Relaxed surfaces of BaTm2O4 (Pnma)

Miller indices refer to the conventional cell with roughly a = 10.3 Å, b = 3.4 Å, c = 11.9 Å. A slab's termination, or an adsorbate's site, needn't be the most stable one. Unless it was free, the lattice is the bulk crystal's, which may come from another functional.

A (100) slab (8 Ba, 32 O and 16 Tm atoms), relaxed in r2SCAN:
56
Lattice="6.7807 0 0 0 11.9432 0 0 0 26.1733" pbc="T T F"
Ba 4.193 6.983 7.909
Ba 6.105 1.946 8.101
O 4.274 4.576 8.415
O 0.73 3.974 8.553
O 0.761 0.159 9.263
O 4.343 0.171 9.3
Tm 2.471 4.48 9.7
O 2.612 6.766 9.724
O 5.853 6.893 9.742
Tm 2.55 10.828 9.773
Tm 5.933 4.698 9.858
Tm 5.933 10.681 9.892
O 4.181 9.378 10.229
O 0.913 9.46 10.34
O 5.919 2.565 10.693
O 2.558 2.628 10.904
Tm 0.884 7.338 10.995
O 0.854 5.142 11.244
Tm 4.239 1.331 11.323
Tm 4.227 7.309 11.274
Tm 0.859 1.345 11.357
O 4.264 5.118 11.359
O 2.534 11.773 11.622
O 5.951 11.724 11.691
O 2.503 7.788 12.643
O 5.95 7.851 12.646
Ba 0.851 10.11 13.042
Ba 5.93 4.138 13.131
Ba 2.549 4.242 13.065
Ba 4.232 10.214 13.109
O 4.278 1.817 13.53
O 0.831 1.879 13.527
O 0.83 5.752 14.482
O 4.246 5.801 14.551
Tm 2.541 7.303 14.85
Tm 5.922 7.316 14.817
O 2.516 11.09 14.814
Tm 2.553 1.338 14.9
O 5.926 11.114 14.929
Tm 5.897 1.367 15.178
O 4.222 8.6 15.27
O 0.862 8.536 15.48
O 5.867 3.489 15.833
O 2.6 3.407 15.945
Tm 0.848 4.709 16.281
Tm 0.848 10.669 16.315
O 4.169 0.795 16.449
O 0.928 0.921 16.432
Tm 4.231 4.856 16.4
Tm 4.31 10.451 16.473
O 2.438 6.143 16.873
O 6.02 6.13 16.91
O 6.051 9.945 17.621
O 2.507 10.547 17.758
Ba 0.676 7.918 18.073
Ba 2.588 1.011 18.264

A (100) slab (4 Ba, 16 O and 8 Tm atoms), relaxed in r2SCAN with the first 10 atoms held:
28
Lattice="3.3903 0 0 0 11.9432 0 0 0 25.1158" pbc="T T F"
O 0.848 9.349 10.698
O 2.543 2.594 11.093
O 0.848 5.091 11.611
Tm 0.848 7.293 11.642
Tm 0.848 1.29 11.7
O 2.543 11.733 12.064
O 2.543 7.82 13.052
Ba 0.848 10.155 13.436
Ba 2.543 4.184 13.506
O 0.848 1.848 13.891
Ba 0.848 8.009 8.232
O 2.543 9.687 8.158
Ba 2.543 1.884 8.469
O 0.848 3.886 8.864
O 0.848 0.304 9.654
Tm 2.543 10.617 10.049
O 2.543 6.854 10.132
Tm 2.543 4.658 10.162
O 0.848 5.843 14.876
Tm 2.543 7.313 15.346
O 2.543 11.016 15.44
Tm 2.543 1.476 15.491
O 0.848 8.69 15.805
O 2.543 3.501 16.127
Tm 0.848 10.683 16.617
O 0.848 0.807 16.738
Tm 0.848 4.845 16.745
O 2.543 6.118 17.157

A (001) slab (4 Ba, 16 O and 8 Tm atoms), relaxed in r2SCAN:
28
Lattice="3.3903 0 0 0 10.3035 0 0 0 26.9602" pbc="T T F"
O 0.848 5.146 8.171
Ba 0.848 7.516 8.743
O 2.543 2.144 9
Tm 2.543 4.339 9.195
Tm 0.848 0.869 9.292
O 2.543 9.576 9.394
O 2.543 6.396 10.379
O 0.848 3.998 10.835
O 0.848 0.649 11.352
Tm 2.543 9.484 11.777
Tm 0.848 5.92 11.858
Ba 2.543 2.611 12.254
O 0.848 8.15 12.344
O 2.543 5.325 13.183
O 2.543 0.173 13.777
O 0.848 2.999 14.616
Ba 2.543 7.762 14.706
Tm 0.848 0.768 15.103
Tm 2.543 4.332 15.183
O 0.848 5.801 15.608
O 0.848 9.15 16.126
O 2.543 1.244 16.581
O 2.543 4.424 17.566
Tm 0.848 6.021 17.668
Tm 2.543 9.491 17.766
O 2.543 7.296 17.96
Ba 0.848 2.364 18.217
O 0.848 10.297 18.789

A (410) slab (20 Ba, 80 O and 40 Tm atoms), relaxed in r2SCAN:
140
Lattice="11.9432 0 0 0 17.0315 0 0 0 25.3443" pbc="T T F"
Ba 5.637 2.387 7.473
Ba 0.335 10.902 7.473
O 5.991 4.713 7.908
O 11.924 13.229 7.908
O 3.146 6.792 8.068
O 2.825 15.307 8.068
O 7.853 1.908 8.482
O 0.577 8.465 8.51
O 10.062 10.424 8.482
O 5.395 16.98 8.51
O 10.891 6.079 8.625
Tm 4.43 8.322 8.643
O 7.024 14.595 8.625
Tm 1.542 16.837 8.643
Tm 1.157 6.248 8.709
Tm 4.815 14.764 8.709
Ba 10.512 3.449 8.752
Tm 10.356 8.265 8.763
Ba 7.403 11.965 8.752
Tm 7.559 16.781 8.763
O 1.534 4.101 8.884
O 4.438 12.617 8.884
O 11.906 1.34 9.133
Tm 7.155 5.911 9.102
O 6.009 9.855 9.133
Tm 10.76 14.427 9.102
O 8.382 7.632 9.327
O 9.533 16.148 9.327
Ba 3.96 4.822 9.648
Ba 2.011 13.338 9.648
O 5.59 7.108 9.932
O 0.382 15.624 9.932
O 2.662 0.817 10.041
O 3.31 9.333 10.041
O 5.245 2.536 10.413
O 0.726 11.052 10.413
Tm 1.321 2.589 10.453
Tm 4.651 11.105 10.453
Tm 4.777 0.369 10.607
Tm 7.466 2.502 10.595
O 7.901 4.664 10.596
Tm 1.195 8.885 10.607
Tm 10.449 11.017 10.595
O 10.014 13.18 10.596
O 7.02 0.231 10.761
Tm 10.774 0.231 10.773
O 1.628 6.666 10.786
Tm 7.14 8.747 10.773
O 10.895 8.747 10.761
O 4.343 15.182 10.786
O 11.672 4.045 11.241
Ba 10.109 6.141 11.243
O 6.243 12.561 11.241
Ba 7.805 14.657 11.243
O 9.456 1.865 11.317
O 8.459 10.381 11.317
O 2.612 3.578 11.919
O 3.359 12.094 11.919
O 0.296 1.339 12.031
O 5.676 9.854 12.031
Ba 4.052 7.607 12.112
Ba 1.92 16.122 12.112
Tm 1.236 5.239 12.505
O 7.652 7.321 12.509
Tm 4.736 13.755 12.505
O 10.263 15.837 12.509
Tm 4.683 2.998 12.571
O 5.076 5.186 12.594
Tm 1.288 11.513 12.571
O 0.895 13.701 12.594
O 4.291 0.777 12.836
O 6.867 2.913 12.751
Tm 10.707 2.86 12.839
Tm 7.26 5.101 12.774
O 1.681 9.293 12.836
Tm 7.207 11.375 12.839
O 11.048 11.429 12.751
Tm 10.655 13.617 12.774
Ba 7.892 0.492 13.233
Ba 10.023 9.008 13.233
O 11.647 6.76 13.313
O 6.268 15.276 13.313
O 9.331 4.521 13.426
O 8.584 13.037 13.426
O 2.487 6.234 14.028
O 3.485 14.75 14.028
Ba 1.834 1.958 14.101
O 0.271 4.054 14.103
Ba 4.138 10.474 14.101
O 5.7 12.57 14.103
O 10.315 1.433 14.558
Tm 1.169 7.868 14.571
O 4.923 7.868 14.583
O 7.6 9.948 14.558
O 1.049 16.383 14.583
Tm 4.803 16.383 14.571
O 4.042 3.434 14.748
Tm 4.477 5.597 14.749
Tm 7.166 7.73 14.737
O 1.929 11.95 14.748
Tm 1.494 14.113 14.749
Tm 10.749 16.245 14.737
Tm 10.623 5.509 14.891
O 6.698 5.563 14.932
Tm 7.292 14.025 14.891
O 11.217 14.078 14.932
O 9.281 7.282 15.304
O 8.634 15.798 15.304
O 6.354 0.991 15.413
O 11.561 9.506 15.413
Ba 7.983 3.277 15.696
Ba 9.932 11.793 15.696
O 3.561 0.467 16.017
O 2.41 8.983 16.017
Tm 4.788 2.187 16.243
O 0.037 6.759 16.211
Tm 1.183 10.703 16.243
O 5.935 15.275 16.211
O 10.409 3.997 16.46
O 7.506 12.513 16.46
Tm 10.786 1.85 16.636
Ba 1.431 4.65 16.593
Tm 4.384 8.349 16.582
Tm 7.129 10.366 16.636
Ba 4.54 13.166 16.593
Tm 1.588 16.865 16.582
O 1.052 2.02 16.72
Tm 10.401 8.293 16.701
O 4.919 10.535 16.72
Tm 7.514 16.809 16.701
O 6.549 8.15 16.834
O 11.366 16.666 16.834
O 4.09 6.19 16.863
O 1.881 14.706 16.863
O 8.797 1.307 17.276
O 9.118 9.823 17.276
O 5.952 3.386 17.437
O 0.019 11.902 17.437
Ba 6.306 5.712 17.871
Ba 11.609 14.228 17.871
